Relaxed structures from a DFT study of Mg in place of Al paired with O in place of N at the 180° domain wall on (10-10) in wurtzite AlN

They can include metastable forms and reference structures, such as a clean host or a free molecule. Learned potentials proposed many of the starting structures, and made any amorphous part.

The defect with the wall at one place (Al107MgN107O), relaxed in r2SCAN+rVV10:
216
Lattice="9.9454 0 0 0 9.3111 0 -0.0006 1.5534 24.2525" pbc="T T T"
N 2.726 2.242 0.941
Al 4.645 2.242 0.947
N 7.697 2.242 0.94
Al 9.618 2.242 0.945
N 2.726 5.346 0.941
Al 4.645 5.346 0.947
N 7.697 5.346 0.94
Al 9.618 5.347 0.945
N 2.726 8.45 0.941
Al 4.645 8.45 0.947
N 7.698 8.45 0.941
Al 9.618 8.45 0.946
N 0.255 0.69 1.812
Al 2.143 0.69 1.803
N 5.228 0.69 1.815
Al 7.116 0.69 1.803
N 0.256 3.794 1.809
Al 2.144 3.794 1.802
N 5.228 3.794 1.814
Al 7.115 3.794 1.802
N 0.255 6.898 1.812
Al 2.143 6.898 1.803
N 5.228 6.898 1.815
Al 7.116 6.898 1.803
N 2.733 0.69 3.602
Al 4.628 0.69 3.608
N 7.706 0.69 3.603
Al 9.602 0.691 3.605
N 2.734 3.794 3.6
Al 4.628 3.794 3.607
N 7.705 3.794 3.601
Al 9.601 3.794 3.6
N 2.733 6.898 3.602
Al 4.628 6.898 3.608
N 7.706 6.898 3.603
Al 9.602 6.898 3.605
N 0.247 2.246 4.488
Al 2.146 2.243 4.493
N 5.22 2.242 4.498
Al 7.117 2.242 4.494
N 0.247 5.343 4.488
Al 2.146 5.345 4.493
N 5.22 5.346 4.498
Al 7.117 5.346 4.494
N 0.247 8.45 4.492
Al 2.145 8.45 4.495
N 5.22 8.45 4.5
Al 7.119 8.45 4.496
N 2.734 2.244 6.286
Al 4.629 2.243 6.29
N 7.703 2.244 6.289
Al 9.603 2.248 6.278
N 2.734 5.345 6.286
Al 4.629 5.346 6.29
N 7.703 5.345 6.289
Al 9.603 5.34 6.278
N 2.731 8.45 6.289
Al 4.628 8.45 6.291
N 7.706 8.45 6.292
Al 9.607 8.45 6.286
N 0.243 0.704 7.159
Al 2.139 0.693 7.181
N 5.221 0.69 7.187
Al 7.117 0.692 7.18
N 0.245 3.794 7.179
Al 2.143 3.794 7.182
N 5.218 3.794 7.186
Al 7.114 3.794 7.18
N 0.243 6.885 7.159
Al 2.139 6.895 7.181
N 5.221 6.899 7.187
Al 7.117 6.897 7.179
N 2.737 0.696 8.972
Al 4.624 0.697 8.977
N 7.701 0.688 8.988
Al 9.614 0.69 8.958
N 2.729 3.795 8.976
Al 4.624 3.795 8.977
N 7.705 3.795 8.972
Al 9.608 3.795 8.975
N 2.737 6.893 8.972
Al 4.624 6.893 8.977
N 7.701 6.902 8.988
Al 9.614 6.899 8.958
N 0.262 8.45 9.748
Al 2.12 8.45 9.848
Al 7.085 8.45 9.818
N 0.241 2.243 9.868
Al 2.137 2.241 9.869
N 5.217 2.244 9.873
Al 7.108 2.249 9.859
N 0.241 5.346 9.868
Al 2.137 5.348 9.869
N 5.217 5.345 9.873
Al 7.108 5.341 9.859
N 5.213 8.45 9.882
N 7.706 2.233 11.649
N 7.706 5.356 11.649
N 2.742 2.245 11.662
Al 4.621 2.245 11.671
Al 9.607 2.249 11.678
N 2.742 5.345 11.662
Al 4.621 5.344 11.671
Al 9.607 5.341 11.678
N 2.702 8.45 11.664
Al 4.587 8.45 11.676
O 7.589 8.45 11.657
Mg 9.658 8.45 11.668
N 0.225 3.795 12.538
Al 2.144 3.795 12.53
N 5.217 3.795 12.536
Al 7.133 3.795 12.527
Al 2.121 6.884 12.543
N 5.216 6.906 12.531
Al 7.113 6.863 12.546
Al 2.12 10.017 12.543
N 5.216 9.995 12.531
Al 7.113 10.038 12.546
N 0.235 6.801 12.606
N 0.235 10.1 12.606
Al 0.333 3.795 14.418
N 2.256 3.795 14.41
Al 5.314 3.795 14.416
N 7.236 3.795 14.404
Al 0.346 6.884 14.439
N 2.275 6.901 14.426
Al 5.299 6.902 14.421
N 7.232 6.906 14.401
Al 0.346 10.017 14.439
N 2.275 10 14.426
Al 5.299 9.999 14.421
N 7.232 9.995 14.402
Al 2.84 2.246 15.279
N 4.733 2.245 15.286
Al 7.819 2.244 15.278
N 9.7 2.252 15.312
Al 2.84 5.345 15.279
N 4.733 5.345 15.286
Al 7.819 5.346 15.278
N 9.7 5.338 15.312
Al 2.842 8.451 15.286
N 4.734 8.451 15.292
Al 7.824 8.451 15.282
N 9.706 8.451 15.3
Al 0.356 2.248 17.095
N 2.253 2.245 17.081
Al 5.327 2.244 17.083
N 7.221 2.242 17.073
Al 0.356 5.343 17.095
N 2.253 5.345 17.081
Al 5.327 5.347 17.083
N 7.221 5.348 17.073
Al 0.357 8.451 17.09
N 2.252 8.451 17.085
Al 5.329 8.451 17.086
N 7.224 8.451 17.075
Al 2.839 3.795 17.974
N 4.738 3.795 17.973
Al 7.811 3.795 17.97
N 9.708 3.795 17.986
Al 2.838 6.898 17.973
N 4.737 6.898 17.973
Al 7.812 6.898 17.971
N 9.71 6.898 17.979
Al 2.838 10.004 17.973
N 4.737 10.003 17.973
Al 7.812 10.003 17.971
N 9.71 10.003 17.979
Al 0.351 3.795 19.775
N 2.25 3.795 19.768
Al 5.324 3.795 19.768
N 7.222 3.795 19.764
Al 0.351 6.899 19.771
N 2.25 6.898 19.767
Al 5.324 6.899 19.767
N 7.222 6.899 19.764
Al 0.352 10.003 19.771
N 2.25 10.003 19.767
Al 5.324 10.003 19.767
N 7.222 10.003 19.764
Al 2.841 2.243 20.656
N 4.736 2.244 20.66
Al 7.814 2.244 20.654
N 9.708 2.243 20.664
Al 2.841 5.347 20.656
N 4.736 5.347 20.66
Al 7.814 5.347 20.654
N 9.708 5.348 20.664
Al 2.841 8.451 20.655
N 4.736 8.451 20.66
Al 7.814 8.451 20.654
N 9.709 8.451 20.663
N 2.242 2.244 22.45
N 7.214 2.244 22.448
N 2.242 5.347 22.45
N 7.214 5.347 22.448
N 2.242 8.451 22.449
N 7.214 8.451 22.447
Al 0.354 2.243 22.461
Al 5.326 2.244 22.459
Al 0.354 5.348 22.461
Al 5.326 5.347 22.459
Al 0.354 8.451 22.46
Al 5.326 8.451 22.459
Al 2.825 3.795 23.316
N 4.745 3.795 23.322
Al 7.797 3.795 23.315
N 9.716 3.795 23.321
Al 2.825 6.899 23.316
N 4.745 6.899 23.322
Al 7.797 6.899 23.315
N 9.716 6.9 23.321
Al 2.825 10.003 23.316
N 4.745 10.003 23.322
Al 7.797 10.003 23.315
N 9.717 10.003 23.322

The defect with the wall at one place (Al107MgN107O), relaxed in r2SCAN+rVV10:
216
Lattice="9.9454 0 0 0 9.3111 0 -0.0006 1.5534 24.2525" pbc="T T T"
N 2.726 2.242 0.94
Al 4.646 2.242 0.947
N 7.698 2.242 0.941
Al 9.618 2.242 0.945
N 2.726 5.346 0.94
Al 4.646 5.346 0.947
N 7.698 5.346 0.941
Al 9.618 5.346 0.946
N 2.726 8.45 0.941
Al 4.646 8.45 0.947
N 7.698 8.45 0.941
Al 9.618 8.45 0.947
N 0.256 0.69 1.812
Al 2.144 0.69 1.803
N 5.229 0.69 1.815
Al 7.116 0.69 1.804
N 0.256 3.794 1.809
Al 2.144 3.794 1.802
N 5.229 3.794 1.814
Al 7.116 3.794 1.803
N 0.256 6.898 1.813
Al 2.144 6.898 1.803
N 5.229 6.898 1.815
Al 7.116 6.898 1.804
N 2.735 0.69 3.602
Al 4.629 0.69 3.608
N 7.707 0.69 3.603
Al 9.603 0.691 3.606
N 2.735 3.794 3.6
Al 4.629 3.794 3.607
N 7.706 3.794 3.602
Al 9.602 3.794 3.6
N 2.735 6.898 3.602
Al 4.629 6.898 3.608
N 7.707 6.898 3.603
Al 9.603 6.898 3.606
N 0.248 2.246 4.489
Al 2.147 2.243 4.494
N 5.221 2.242 4.498
Al 7.119 2.242 4.495
N 0.248 5.343 4.489
Al 2.147 5.345 4.494
N 5.221 5.346 4.498
Al 7.119 5.346 4.495
N 0.248 8.45 4.493
Al 2.146 8.45 4.495
N 5.221 8.45 4.5
Al 7.12 8.45 4.497
N 2.736 2.244 6.286
Al 4.631 2.243 6.29
N 7.705 2.243 6.29
Al 9.604 2.248 6.279
N 2.736 5.345 6.286
Al 4.631 5.346 6.29
N 7.705 5.345 6.29
Al 9.604 5.34 6.279
N 2.733 8.45 6.29
Al 4.63 8.45 6.291
N 7.708 8.45 6.293
Al 9.609 8.45 6.287
N 0.244 0.704 7.16
Al 2.141 0.693 7.182
N 5.223 0.69 7.187
Al 7.119 0.692 7.182
N 0.247 3.794 7.18
Al 2.145 3.794 7.183
N 5.22 3.794 7.186
Al 7.116 3.794 7.183
N 0.244 6.885 7.16
Al 2.141 6.895 7.182
N 5.223 6.899 7.187
Al 7.119 6.897 7.182
N 2.739 0.697 8.972
Al 4.625 0.697 8.976
N 7.703 0.687 8.99
Al 9.615 0.689 8.957
N 2.731 3.795 8.975
Al 4.626 3.795 8.976
N 7.708 3.795 8.976
Al 9.609 3.795 8.975
N 2.739 6.893 8.972
Al 4.625 6.892 8.976
N 7.703 6.902 8.99
Al 9.615 6.9 8.957
N 0.264 8.45 9.747
Al 7.091 8.45 9.829
N 0.243 2.243 9.87
Al 2.142 2.242 9.873
N 5.221 2.244 9.873
Al 7.115 2.248 9.867
N 0.243 5.346 9.87
Al 2.142 5.347 9.873
N 5.221 5.345 9.873
Al 7.115 5.341 9.867
Al 2.124 8.45 9.852
N 5.216 8.45 9.883
N 2.74 2.247 11.664
Al 4.626 2.247 11.664
N 7.701 2.229 11.659
Al 9.616 2.246 11.676
N 2.74 5.342 11.663
Al 4.626 5.342 11.664
Al 9.616 5.343 11.676
N 7.701 5.36 11.659
N 2.699 8.45 11.666
Al 4.591 8.45 11.668
O 7.577 8.45 11.665
Mg 9.672 8.45 11.665
N 0.24 3.795 12.562
Al 2.133 3.795 12.556
N 5.224 3.795 12.563
Al 7.117 3.795 12.555
N 0.264 6.798 12.628
Al 2.121 6.882 12.569
N 5.215 6.906 12.559
Al 7.087 6.862 12.578
Al 2.121 10.018 12.569
N 5.215 9.995 12.559
Al 7.087 10.038 12.578
N 0.264 10.102 12.628
N 7.715 3.795 14.345
N 7.709 6.909 14.339
N 7.709 9.992 14.339
N 2.735 3.795 14.354
Al 4.625 3.795 14.363
Al 9.607 3.795 14.365
N 2.744 6.897 14.362
Al 4.623 6.899 14.371
Al 9.612 6.885 14.371
N 2.744 10.004 14.362
Al 4.623 10.002 14.371
Al 9.612 10.016 14.371
Al 2.147 2.244 15.227
N 5.216 2.244 15.223
Al 7.135 2.245 15.22
Al 2.147 5.346 15.227
N 5.216 5.346 15.223
Al 7.135 5.345 15.22
N 0.23 8.45 15.237
Al 2.151 8.45 15.223
N 5.215 8.45 15.228
Al 7.131 8.45 15.227
N 0.226 2.253 15.258
N 0.226 5.337 15.258
Al 0.339 2.247 17.123
N 2.26 2.244 17.107
Al 5.311 2.243 17.105
N 7.233 2.242 17.097
Al 0.339 5.343 17.123
N 2.26 5.346 17.107
Al 5.311 5.347 17.105
N 7.233 5.348 17.097
Al 0.338 8.451 17.112
N 2.258 8.451 17.103
Al 5.31 8.451 17.108
N 7.232 8.451 17.101
Al 2.842 3.795 17.967
N 4.731 3.795 17.974
Al 7.814 3.795 17.965
N 9.699 3.795 17.992
Al 2.84 6.899 17.965
N 4.729 6.898 17.974
Al 7.815 6.899 17.966
N 9.701 6.899 17.983
Al 2.84 10.002 17.965
N 4.729 10.003 17.974
Al 7.815 10.003 17.966
N 9.701 10.002 17.983
Al 0.353 3.795 19.78
N 2.25 3.795 19.767
Al 5.325 3.795 19.771
N 7.221 3.795 19.763
Al 0.353 6.9 19.776
N 2.25 6.899 19.765
Al 5.325 6.899 19.771
N 7.221 6.899 19.764
Al 0.353 10.002 19.776
N 2.25 10.003 19.765
Al 5.325 10.003 19.771
N 7.221 10.003 19.764
Al 2.839 2.243 20.654
N 4.735 2.243 20.659
Al 7.812 2.244 20.653
N 9.708 2.242 20.664
Al 2.839 5.348 20.654
N 4.735 5.347 20.66
Al 7.812 5.347 20.653
N 9.708 5.348 20.664
Al 2.839 8.451 20.653
N 4.736 8.451 20.659
Al 7.812 8.451 20.652
N 9.707 8.451 20.663
N 2.241 2.243 22.449
N 7.213 2.244 22.448
N 2.241 5.348 22.449
N 7.213 5.347 22.448
N 2.241 8.451 22.448
N 7.213 8.451 22.448
Al 0.354 2.243 22.462
Al 5.326 2.244 22.459
Al 0.354 5.348 22.462
Al 5.326 5.347 22.459
Al 0.354 8.451 22.461
Al 5.326 8.451 22.459
Al 2.825 3.795 23.315
N 4.745 3.795 23.321
Al 7.796 3.795 23.315
N 9.716 3.795 23.321
Al 2.825 6.899 23.315
N 4.745 6.899 23.321
Al 7.796 6.899 23.315
N 9.716 6.9 23.322
Al 2.825 10.003 23.316
N 4.744 10.003 23.321
Al 7.796 10.003 23.315
N 9.716 10.003 23.322
